Relaxed structures from a DFT study of these cases:
- C on Si's site with added H near the interface of SiO2 on Si(001)
- C on Si's site near the interface of SiO2 on Si(001)

They can include metastable forms and reference structures, such as a clean host or a free molecule. Learned potentials proposed many of the starting structures, and made any amorphous part.

A periodic cell (CH7O86Si165, net moment 1 μB), relaxed in r2SCAN:
259
Lattice="12.1738 0 0 0 12.1738 0 -0.3008 0.1299 29.8115" pbc="T T T"
O 0.982 8.318 0.007
O 5.988 6.062 0.108
Si 9.373 11.244 0.106
O 3.831 1.377 0.222
Si 2.478 8.943 0.406
Si 2.279 0.915 0.545
O 10.432 10.086 0.484
Si 4.498 5.545 0.642
Si 11.741 7.67 0.636
Si 7.13 10.556 0.632
Si 5.309 1.909 0.709
Si 11.923 3.899 0.745
Si 7.476 6.609 0.678
Si 9.575 3.276 0.901
O 9.883 0.303 1.007
Si 2.339 10.971 1.691
Si 3.532 7.331 1.831
Si 6.129 0.065 1.936
Si 7.217 8.579 1.941
Si 10.919 9.423 1.928
Si 1.129 2.42 1.959
Si 8.424 4.954 2.045
Si 12.112 5.861 1.992
Si 4.834 3.727 2.076
Si 9.672 1.383 2.223
Si 0.528 10.401 3.172
Si 4.191 11.542 3.162
Si 2.934 3.124 3.326
Si 1.778 6.627 3.268
Si 5.34 7.996 3.253
Si 9.053 9.081 3.342
Si 7.82 0.673 3.446
Si 6.653 4.269 3.425
Si 10.257 5.541 3.398
Si 11.593 1.763 3.457
Si 3.558 1.202 4.575
Si 1.135 8.533 4.556
Si 10.884 3.66 4.702
Si 2.373 4.901 4.734
Si 6.002 6.164 4.658
Si 4.769 9.785 4.652
Si 8.451 10.946 4.687
Si -0.04 12.089 4.733
Si 7.213 2.461 4.805
Si 9.659 7.329 4.774
Si 1.788 0.586 6.027
Si 5.341 1.802 6.043
Si 11.53 7.953 6.033
Si 2.941 9.135 5.989
Si 6.613 10.347 6.043
Si 9.074 3.056 6.094
Si 0.526 4.288 6.058
Si 4.21 5.508 6.053
Si 7.808 6.722 6.081
Si 10.27 11.539 6.064
Si 9.673 1.21 7.416
Si 1.142 2.43 7.374
Si 4.785 3.651 7.393
Si 8.439 4.888 7.431
Si -0.069 6.117 7.407
Si 3.575 7.33 7.398
Si 10.881 9.735 7.436
Si 2.362 10.944 7.397
Si 5.984 12.162 7.419
Si 7.225 8.539 7.452
Si 2.959 3.041 8.738
Si 7.829 0.618 8.759
Si 11.498 1.84 8.762
Si 6.609 4.247 8.77
Si 10.275 5.512 8.775
Si 1.757 6.701 8.766
Si 5.393 7.919 8.794
Si 9.072 9.115 8.825
Si 0.531 10.375 8.768
Si 4.163 11.523 8.793
Si 3.552 1.216 10.109
Si 7.244 2.445 10.139
Si 10.902 3.682 10.123
Si 2.381 4.856 10.11
Si 6.013 6.074 10.142
Si 1.118 8.532 10.104
Si 8.425 10.974 10.131
Si -0.086 12.2 10.131
Si 9.686 7.277 10.212
Si 4.748 9.704 10.187
Si 5.39 1.821 11.45
Si 1.735 0.613 11.497
Si 9.076 3.103 11.495
Si 0.584 4.242 11.485
Si 4.188 5.451 11.499
Si 7.823 6.67 11.542
Si 11.56 7.872 11.549
Si 2.897 9.042 11.53
Si 6.589 10.367 11.489
Si 10.25 11.603 11.481
Si 9.682 1.29 12.845
Si 4.842 3.626 12.845
Si 7.102 8.512 12.825
Si 10.793 9.729 12.793
Si 2.29 10.917 12.808
Si 5.966 12.204 12.839
Si 1.188 2.443 12.9
Si 0.249 6.078 12.923
Si 3.352 7.152 12.927
Si 8.534 4.894 12.957
C 1.941 6.223 13.803
Si 8.932 9.174 14.144
Si 0.417 10.372 14.132
Si 7.802 0.752 14.152
Si 10.493 5.577 14.235
Si 5.239 7.925 14.185
Si 4.096 11.561 14.151
Si 11.486 1.917 14.254
Si 3.05 3.049 14.263
Si 6.613 4.239 14.288
H 1.016 7.456 15.214
Si 2.385 5.097 15.284
Si 8.315 11.069 15.422
Si 5.96 6.161 15.51
Si 9.733 7.435 15.498
Si 12.006 12.165 15.488
Si 3.562 1.15 15.623
Si 4.696 9.773 15.568
Si 10.914 3.738 15.672
Si 7.139 2.389 15.751
Si 0.861 8.806 15.816
Si 7.931 6.591 16.665
Si 1.746 0.194 16.82
Si 0.688 4.485 16.832
Si 6.39 10.92 16.767
Si 10.15 11.516 16.782
Si 8.868 3.553 16.899
Si 4.129 5.694 16.877
Si 2.782 9.47 16.93
Si 5.512 1.054 16.992
O 8.254 5.059 17.146
Si 11.079 8.623 17.079
O 2.374 10.976 17.428
O 10.452 10.065 17.5
H 4.354 4.381 17.555
O 0.372 5.919 17.552
H 9.865 0.344 17.843
O 7.852 7.636 17.918
O 1.247 3.543 18.06
O 1.196 0.945 18.156
O 6.853 10.164 18.165
O 3.042 8.54 18.269
O 9.2 3.102 18.442
O 11.235 7.899 18.534
Si 4.094 7.345 18.64
Si 11.678 6.382 18.839
Si 7.011 8.684 18.809
O 10.373 5.45 18.923
O 5.526 8.056 18.932
Si 1.612 2.259 18.983
Si 4.614 1.37 19.199
O 3.216 2.232 19.237
Si 9.633 4.178 19.584
O 4.33 12.051 19.809
O 3.698 6.718 20.111
O 5.646 2.152 20.177
O 0.398 6.301 20.164
O 7.808 8.838 20.202
O 0.773 2.183 20.369
O 8.371 4.719 20.401
O 10.69 3.474 20.541
H 2.131 11.043 20.591
O 6.045 5.739 20.796
H 2.379 7.982 21.048
O 10.626 0.911 21.101
O 8.025 1.488 21.063
O 8.746 11.162 21.108
Si 3.463 11.423 21.053
Si 11.536 2.268 21.159
Si 4.682 6.381 21.379
Si 6.573 2.043 21.498
Si 7.255 4.955 21.519
Si 8.126 9.724 21.52
Si 9.147 0.462 21.621
Si 0.53 6.931 21.646
O 1.696 8.045 21.723
O 4.21 10.134 21.683
O 11.309 7.628 22.049
O 6.747 3.533 22.107
O 3.349 0.384 22.206
O 5.05 7.733 22.174
O 3.984 5.275 22.326
O 6.728 9.855 22.314
O 9.198 9.041 22.499
O 5.878 1.088 22.62
O 0.797 5.676 22.631
Si 5.24 9.287 22.582
O 11.789 2.678 22.706
O 7.765 5.859 22.765
O 9.065 0.545 23.239
Si 4.354 1.157 23.202
O 3.923 2.707 23.156
O 9.96 4.584 23.198
Si 10.386 8.237 23.213
Si 3.879 4.251 23.577
Si 11.002 3.527 23.842
Si 8.944 5.66 23.858
O 9.725 7.049 24.105
Si 1.084 5.312 24.171
O 11.288 9.149 24.21
O 4.993 9.442 24.185
O 2.457 4.494 24.292
O 11.322 0.247 24.45
Si 9.869 0.938 24.576
O 4.265 0.471 24.676
O 10.109 2.527 24.741
O -0.095 4.342 24.731
O 5.05 4.529 24.668
O 1.16 6.675 25.019
O 1.718 12 24.956
O 4.807 7.063 25.124
O 8.38 5.112 25.262
Si 5.442 8.515 25.443
O 7.069 8.495 25.597
Si 0.24 12.16 25.599
Si 3.107 0.112 25.754
Si 11.188 9.378 25.822
O 9.08 0.436 25.874
Si 4.949 5.631 25.852
O 9.597 9.427 26.093
O -0.231 10.751 26.284
Si 1.131 7.38 26.471
O 2.27 8.531 26.499
O 0.331 1.315 26.565
O 11.873 8.136 26.624
Si 8.081 9.264 26.614
O 2.927 1.401 26.728
Si 7.748 5.079 26.741
O 6.281 5.754 26.748
O 3.327 11.013 26.724
O 3.68 5.257 26.76
O 7.466 10.752 26.808
O 4.829 8.98 26.873
O 7.455 3.559 27.191
Si 8.296 12.093 27.169
Si 3.335 9.486 27.252
Si 1.573 1.928 27.457
O 1.759 3.55 27.614
O 1.391 6.211 27.584
O 7.293 1.038 27.743
Si 2.484 5.009 27.808
O 8.737 5.877 27.753
O 8.178 8.471 28.02
Si 7.298 2.512 28.403
O 9.337 11.721 28.352
Si 8.746 7.15 28.789
O 3.029 9.385 28.843
O 1.29 1.209 28.885
H -0.148 4.265 29.147
O 5.909 2.592 29.25
H 6.035 10.468 29.205
O 8.577 2.794 29.346
O 3.17 5.157 29.272
O 10.278 7.418 29.322

A periodic cell (CH7O86Si165, charge +1), relaxed in r2SCAN:
259
Lattice="12.1738 0 0 0 12.1738 0 -0.3008 0.1299 29.8115" pbc="T T T"
O 0.981 8.315 0.01
O 5.986 6.061 0.109
Si 9.372 11.241 0.105
O 3.828 1.374 0.227
Si 2.477 8.941 0.404
Si 2.275 0.914 0.543
O 10.426 10.078 0.483
Si 4.495 5.544 0.637
Si 11.741 7.667 0.634
Si 7.128 10.555 0.629
Si 5.308 1.907 0.706
Si 11.919 3.897 0.741
Si 7.475 6.609 0.673
Si 9.57 3.272 0.897
O 9.886 0.293 1.016
Si 2.336 10.97 1.689
Si 3.531 7.33 1.831
Si 6.127 0.063 1.934
Si 7.215 8.579 1.939
Si 10.916 9.42 1.926
Si 1.124 2.419 1.958
Si 8.421 4.952 2.041
Si 12.11 5.858 1.992
Si 4.831 3.725 2.074
Si 9.669 1.38 2.222
Si 5.338 7.995 3.25
Si 0.525 10.401 3.169
Si 4.187 11.541 3.159
Si 2.93 3.125 3.322
Si 1.776 6.627 3.265
Si 9.05 9.08 3.341
Si 7.816 0.672 3.445
Si 6.65 4.269 3.421
Si 10.253 5.54 3.394
Si 11.588 1.766 3.458
Si 3.554 1.202 4.572
Si 1.132 8.533 4.553
Si 4.765 9.784 4.648
Si 10.878 3.663 4.703
Si 2.37 4.9 4.731
Si 6 6.164 4.655
Si 8.45 10.947 4.687
Si -0.043 12.089 4.73
Si 7.209 2.462 4.802
Si 9.656 7.327 4.771
Si 1.785 0.587 6.024
Si 5.336 1.806 6.038
Si 4.207 5.509 6.05
Si 11.526 7.953 6.029
Si 2.937 9.134 5.986
Si 6.609 10.347 6.038
Si 9.067 3.059 6.095
Si 0.522 4.29 6.055
Si 7.805 6.721 6.077
Si 10.269 11.543 6.063
Si 9.674 1.217 7.418
Si 1.139 2.432 7.37
Si 4.783 3.654 7.392
Si 8.43 4.889 7.435
Si -0.072 6.117 7.405
Si 3.569 7.329 7.396
Si 7.22 8.537 7.445
Si 10.879 9.735 7.431
Si 2.361 10.943 7.393
Si 5.981 12.165 7.41
Si 2.956 3.044 8.731
Si 7.823 0.624 8.75
Si 11.499 1.853 8.766
Si 6.599 4.254 8.779
Si 10.272 5.511 8.772
Si 1.752 6.7 8.766
Si 5.389 7.916 8.789
Si 9.065 9.117 8.815
Si 0.528 10.375 8.762
Si 4.163 11.526 8.784
Si 3.557 1.221 10.096
Si 7.244 2.446 10.137
Si 10.91 3.695 10.138
Si 2.377 4.853 10.111
Si 1.115 8.532 10.102
Si 8.414 10.977 10.116
Si -0.087 12.203 10.12
Si 5.992 6.079 10.155
Si 9.673 7.277 10.198
Si 4.754 9.705 10.175
Si 5.389 1.824 11.443
Si 1.736 0.625 11.478
Si 9.079 3.103 11.495
Si 0.592 4.257 11.511
Si 4.165 5.453 11.521
Si 7.818 6.667 11.538
Si 11.545 7.87 11.536
Si 2.905 9.04 11.515
Si 6.588 10.37 11.486
Si 10.237 11.615 11.457
Si 9.677 1.283 12.843
Si 4.84 3.622 12.845
Si 7.106 8.511 12.819
Si 10.746 9.727 12.752
Si 2.323 10.93 12.771
Si 5.965 12.208 12.831
Si 1.186 2.433 12.905
Si 0.225 6.095 12.936
Si 3.351 7.17 12.937
Si 8.52 4.886 12.953
C 1.849 6.461 14.004
Si 0.413 10.376 14.02
Si 7.794 0.758 14.147
Si 8.928 9.175 14.15
Si 10.484 5.54 14.225
Si 5.247 7.922 14.18
Si 4.097 11.579 14.15
Si 11.486 1.884 14.254
Si 3.041 3.064 14.258
Si 6.609 4.235 14.29
H 1.554 7.336 14.652
Si 2.393 5.09 15.321
Si 8.305 11.076 15.414
Si 5.965 6.159 15.509
Si 9.739 7.414 15.478
Si 4.723 9.783 15.546
Si 12.013 12.101 15.519
Si 3.564 1.165 15.629
Si 10.922 3.711 15.686
Si 7.137 2.388 15.754
Si 0.8 9.054 15.854
Si 7.937 6.586 16.674
Si 1.764 0.186 16.826
Si 6.394 10.931 16.779
Si 10.121 11.496 16.798
Si 8.869 3.543 16.911
Si 0.695 4.472 16.853
Si 4.155 5.661 16.897
Si 2.85 9.458 16.927
Si 5.512 1.061 17.004
O 8.26 5.053 17.141
Si 11.012 8.608 17.09
O 2.375 10.944 17.424
O 0.383 5.934 17.528
O 10.357 10.031 17.52
H 4.398 4.342 17.555
H 9.876 0.341 17.851
O 7.868 7.641 17.916
O 1.223 3.541 18.098
O 1.203 0.938 18.151
O 3.046 8.491 18.232
O 6.857 10.163 18.164
O 9.199 3.097 18.451
O 11.253 7.893 18.525
Si 4.113 7.313 18.646
Si 11.696 6.372 18.835
Si 7.019 8.683 18.813
O 10.394 5.435 18.9
O 5.533 8.053 18.907
Si 1.611 2.247 19.002
Si 4.612 1.366 19.214
O 3.217 2.232 19.232
Si 9.651 4.174 19.59
O 4.318 12.042 19.801
O 3.712 6.714 20.119
O 5.646 2.145 20.184
O 0.414 6.299 20.157
O 7.81 8.836 20.204
O 0.782 2.148 20.386
O 8.396 4.731 20.405
O 10.72 3.47 20.528
H 2.132 11.032 20.603
O 6.06 5.738 20.791
O 10.624 0.907 21.098
O 8.028 1.482 21.058
H 2.407 7.96 21.066
O 8.75 11.158 21.107
Si 3.465 11.415 21.062
Si 11.541 2.256 21.171
Si 4.699 6.373 21.391
Si 6.581 2.039 21.505
Si 7.271 4.957 21.521
Si 8.132 9.72 21.528
Si 9.148 0.458 21.626
Si 0.54 6.928 21.646
O 1.701 8.047 21.714
O 4.221 10.127 21.679
O 11.317 7.624 22.041
O 6.762 3.533 22.1
O 3.361 0.382 22.206
O 5.062 7.731 22.175
O 3.998 5.267 22.329
O 6.735 9.852 22.319
O 9.207 9.031 22.493
O 5.887 1.086 22.626
O 0.809 5.67 22.624
Si 5.248 9.284 22.59
O 11.788 2.673 22.711
O 7.771 5.861 22.767
O 9.066 0.546 23.241
Si 4.363 1.154 23.21
O 3.933 2.704 23.156
O 9.96 4.577 23.197
Si 10.397 8.231 23.211
Si 3.886 4.245 23.584
Si 11.002 3.524 23.848
Si 8.95 5.657 23.861
O 9.739 7.043 24.102
Si 1.089 5.31 24.169
O 11.297 9.146 24.205
O 4.995 9.438 24.189
O 2.461 4.49 24.29
O 11.324 0.245 24.448
Si 9.871 0.935 24.58
O 4.269 0.467 24.68
O 10.111 2.525 24.747
O -0.093 4.345 24.728
O 5.056 4.525 24.673
O 1.165 6.676 25.012
O 1.722 11.998 24.955
O 4.81 7.059 25.124
O 8.384 5.111 25.263
Si 5.445 8.511 25.447
O 7.072 8.491 25.596
Si 0.243 12.158 25.596
Si 11.192 9.376 25.818
Si 3.109 12.282 25.757
O 9.081 0.432 25.875
Si 4.953 5.629 25.857
O 9.599 9.424 26.084
O -0.228 10.748 26.281
Si 1.133 7.378 26.466
O 2.273 8.527 26.498
O 0.332 1.313 26.562
O 11.876 8.133 26.619
Si 8.086 9.26 26.611
O 2.929 1.398 26.731
Si 7.75 5.075 26.742
O 3.33 11.01 26.726
O 3.684 5.253 26.762
O 6.285 5.755 26.751
O 7.469 10.747 26.809
O 4.832 8.976 26.877
O 7.455 3.555 27.189
Si 8.296 12.09 27.169
Si 3.337 9.483 27.252
Si 1.572 1.926 27.454
O 1.758 3.548 27.614
O 1.392 6.208 27.578
O 7.289 1.033 27.742
Si 2.483 5.007 27.805
O 8.74 5.87 27.756
O 8.184 8.468 28.017
Si 7.295 2.507 28.399
O 9.336 11.723 28.354
Si 8.749 7.147 28.785
O 3.029 9.382 28.843
O 1.287 1.209 28.885
H -0.149 4.265 29.145
O 5.907 2.589 29.249
H 6.03 10.466 29.204
O 8.572 2.787 29.347
O 3.165 5.156 29.273
O 10.278 7.412 29.324

A periodic cell (CH7O86Si165, charge +1), relaxed in r2SCAN:
259
Lattice="12.1738 0 0 0 12.1738 0 -0.3008 0.1299 29.8115" pbc="T T T"
O 0.978 8.324 0.013
O 5.984 6.07 0.111
Si 9.371 11.25 0.102
O 3.828 1.383 0.229
Si 2.476 8.949 0.4
Si 2.274 0.924 0.54
O 10.423 10.085 0.485
Si 4.493 5.551 0.635
Si 11.737 7.675 0.633
Si 7.126 10.565 0.626
Si 5.308 1.917 0.704
Si 11.917 3.909 0.741
Si 7.473 6.617 0.672
Si 9.568 3.281 0.897
O 9.884 0.3 1.016
Si 2.336 10.979 1.691
Si 3.528 7.338 1.831
Si 6.126 0.072 1.934
Si 7.213 8.59 1.938
Si 10.912 9.43 1.928
Si 1.122 2.429 1.958
Si 8.418 4.961 2.041
Si 12.107 5.868 1.997
Si 4.83 3.735 2.075
Si 9.668 1.388 2.222
Si 5.336 8.004 3.249
Si 0.524 10.408 3.168
Si 4.188 11.55 3.159
Si 2.929 3.132 3.321
Si 1.775 6.636 3.266
Si 9.046 9.088 3.342
Si 7.814 0.68 3.445
Si 6.649 4.277 3.422
Si 10.249 5.548 3.396
Si 11.587 1.774 3.457
Si 3.553 1.212 4.576
Si 1.131 8.543 4.557
Si 10.875 3.671 4.705
Si 2.366 4.908 4.732
Si 5.996 6.173 4.656
Si 4.766 9.794 4.651
Si 8.447 10.957 4.691
Si -0.046 12.099 4.733
Si 7.206 2.47 4.805
Si 9.651 7.336 4.774
Si 1.785 0.592 6.024
Si 5.337 1.809 6.043
Si 4.204 5.515 6.049
Si 11.524 7.961 6.029
Si 2.938 9.143 5.987
Si 6.609 10.354 6.043
Si 9.065 3.062 6.097
Si 0.519 4.296 6.056
Si 7.8 6.729 6.08
Si 10.268 11.548 6.066
Si 9.668 1.223 7.424
Si 1.134 2.438 7.374
Si 4.779 3.662 7.397
Si 8.427 4.898 7.436
Si 12.098 6.126 7.407
Si 3.57 7.338 7.397
Si 10.876 9.742 7.436
Si 2.359 10.954 7.399
Si 5.979 12.172 7.422
Si 7.221 8.547 7.456
Si 2.955 3.038 8.735
Si 7.825 0.618 8.761
Si 11.5 1.843 8.767
Si 6.599 4.248 8.778
Si 10.27 5.516 8.773
Si 1.752 6.709 8.761
Si 5.388 7.923 8.793
Si 9.069 9.119 8.825
Si 0.527 10.379 8.763
Si 4.161 11.525 8.793
Si 3.548 1.222 10.115
Si 7.239 2.449 10.144
Si 10.894 3.691 10.13
Si 2.371 4.866 10.11
Si 1.114 8.539 10.103
Si 8.422 10.976 10.135
Si -0.092 12.201 10.132
Si 6.006 6.087 10.155
Si 9.684 7.28 10.213
Si 4.746 9.709 10.191
Si 1.734 0.599 11.493
Si 5.39 1.814 11.451
Si 9.075 3.097 11.499
Si 0.592 4.221 11.486
Si 4.179 5.431 11.502
Si 7.826 6.67 11.546
Si 11.562 7.868 11.545
Si 2.892 9.038 11.527
Si 6.589 10.365 11.491
Si 10.25 11.596 11.483
Si 9.682 1.282 12.847
Si 7.102 8.51 12.829
Si 10.793 9.723 12.797
Si 2.289 10.912 12.816
Si 5.966 12.201 12.844
Si 1.183 2.429 12.905
Si 4.843 3.624 12.857
Si 0.256 6.082 12.934
Si 8.532 4.889 12.958
Si 3.329 7.163 12.952
C 1.935 6.22 13.81
Si 8.934 9.168 14.148
Si 0.414 10.37 14.138
Si 7.805 0.745 14.156
Si 10.492 5.557 14.238
Si 5.245 7.915 14.191
Si 4.098 11.555 14.15
Si 11.482 1.906 14.261
Si 3.049 3.021 14.255
Si 6.621 4.234 14.294
H 1.043 7.464 15.186
Si 2.387 5.093 15.276
Si 8.318 11.062 15.426
Si 5.965 6.152 15.513
Si 9.747 7.429 15.492
Si 12.005 12.158 15.497
Si 3.563 1.139 15.632
Si 4.695 9.768 15.569
Si 10.914 3.727 15.675
Si 7.136 2.379 15.752
Si 0.862 8.803 15.818
Si 7.941 6.586 16.667
Si 1.746 0.184 16.83
Si 0.687 4.473 16.836
Si 6.393 10.914 16.769
Si 10.149 11.508 16.792
Si 8.865 3.544 16.908
Si 4.137 5.679 16.876
Si 2.784 9.459 16.934
Si 5.514 1.049 17.001
O 8.252 5.05 17.137
Si 11.085 8.614 17.083
O 2.375 10.963 17.43
H 4.354 4.356 17.535
O 0.389 5.915 17.544
O 10.451 10.053 17.499
H 9.863 0.335 17.853
O 7.868 7.638 17.91
O 1.251 3.531 18.055
O 1.199 0.936 18.162
O 6.855 10.156 18.161
O 3.047 8.523 18.263
O 9.191 3.093 18.447
O 11.239 7.883 18.53
Si 4.1 7.333 18.642
Si 11.687 6.367 18.836
Si 7.019 8.677 18.809
O 10.387 5.425 18.893
O 5.536 8.04 18.91
Si 1.616 2.251 18.991
Si 4.616 1.366 19.212
O 3.221 2.231 19.232
Si 9.64 4.172 19.585
O 4.327 12.045 19.807
O 3.706 6.709 20.11
O 5.652 2.148 20.179
O 0.398 6.286 20.164
O 7.812 8.832 20.2
O 0.779 2.179 20.374
O 8.385 4.733 20.398
O 10.699 3.468 20.535
H 2.13 11.043 20.596
O 6.053 5.737 20.793
H 2.389 7.964 21.046
O 10.631 0.907 21.099
O 8.032 1.484 21.057
O 8.75 11.158 21.102
Si 3.462 11.419 21.059
Si 11.54 2.263 21.165
Si 4.691 6.375 21.383
Si 6.583 2.041 21.501
Si 7.265 4.958 21.518
Si 8.13 9.721 21.52
Si 9.151 0.458 21.62
Si 0.532 6.925 21.645
O 1.696 8.041 21.709
O 4.211 10.128 21.681
O 11.311 7.624 22.045
O 6.762 3.533 22.101
O 3.358 0.384 22.207
O 5.054 7.731 22.171
O 3.99 5.271 22.327
O 6.73 9.853 22.308
O 9.202 9.037 22.496
O 5.886 1.089 22.622
O 0.804 5.672 22.63
Si 5.243 9.285 22.582
O 11.791 2.678 22.707
O 7.77 5.862 22.764
O 9.067 0.542 23.236
Si 4.363 1.157 23.205
O 3.931 2.707 23.157
O 9.963 4.585 23.197
Si 10.391 8.236 23.211
Si 3.883 4.249 23.58
Si 11.003 3.527 23.843
Si 8.949 5.662 23.857
O 9.731 7.05 24.106
Si 1.087 5.31 24.171
O 11.293 9.15 24.207
O 4.997 9.441 24.184
O 2.461 4.492 24.294
O 11.323 0.248 24.447
Si 9.87 0.938 24.573
O 4.27 0.472 24.679
O 10.108 2.527 24.739
O -0.093 4.343 24.731
O 5.054 4.529 24.671
O 1.163 6.675 25.017
O 1.721 12.004 24.955
O 4.808 7.064 25.125
O 8.383 5.115 25.26
Si 5.444 8.516 25.443
O 7.071 8.495 25.598
Si 0.242 12.162 25.595
Si 3.109 0.115 25.754
Si 11.191 9.381 25.817
O 9.08 0.438 25.872
Si 4.951 5.633 25.853
O 9.599 9.43 26.09
O -0.228 10.752 26.281
Si 1.131 7.383 26.466
O 2.271 8.533 26.499
O 0.33 1.317 26.563
O 11.874 8.138 26.622
Si 8.084 9.267 26.61
O 2.928 1.405 26.73
Si 7.749 5.08 26.738
O 3.327 11.018 26.727
O 3.683 5.259 26.764
O 6.283 5.757 26.751
O 7.467 10.753 26.811
O 4.83 8.983 26.874
O 7.457 3.561 27.189
Si 3.335 9.49 27.248
Si 8.296 12.096 27.166
Si 1.571 1.932 27.45
O 1.756 3.554 27.616
O 1.391 6.216 27.584
O 7.29 1.038 27.744
Si 2.482 5.013 27.804
O 8.737 5.876 27.755
O 8.181 8.476 28.019
Si 7.296 2.514 28.397
O 9.338 11.731 28.353
Si 8.746 7.153 28.782
O 3.027 9.389 28.842
O 1.287 1.217 28.884
H -0.149 4.278 29.146
O 5.907 2.598 29.248
H 6.025 10.476 29.204
O 8.571 2.794 29.348
O 3.164 5.161 29.274
O 10.275 7.417 29.326
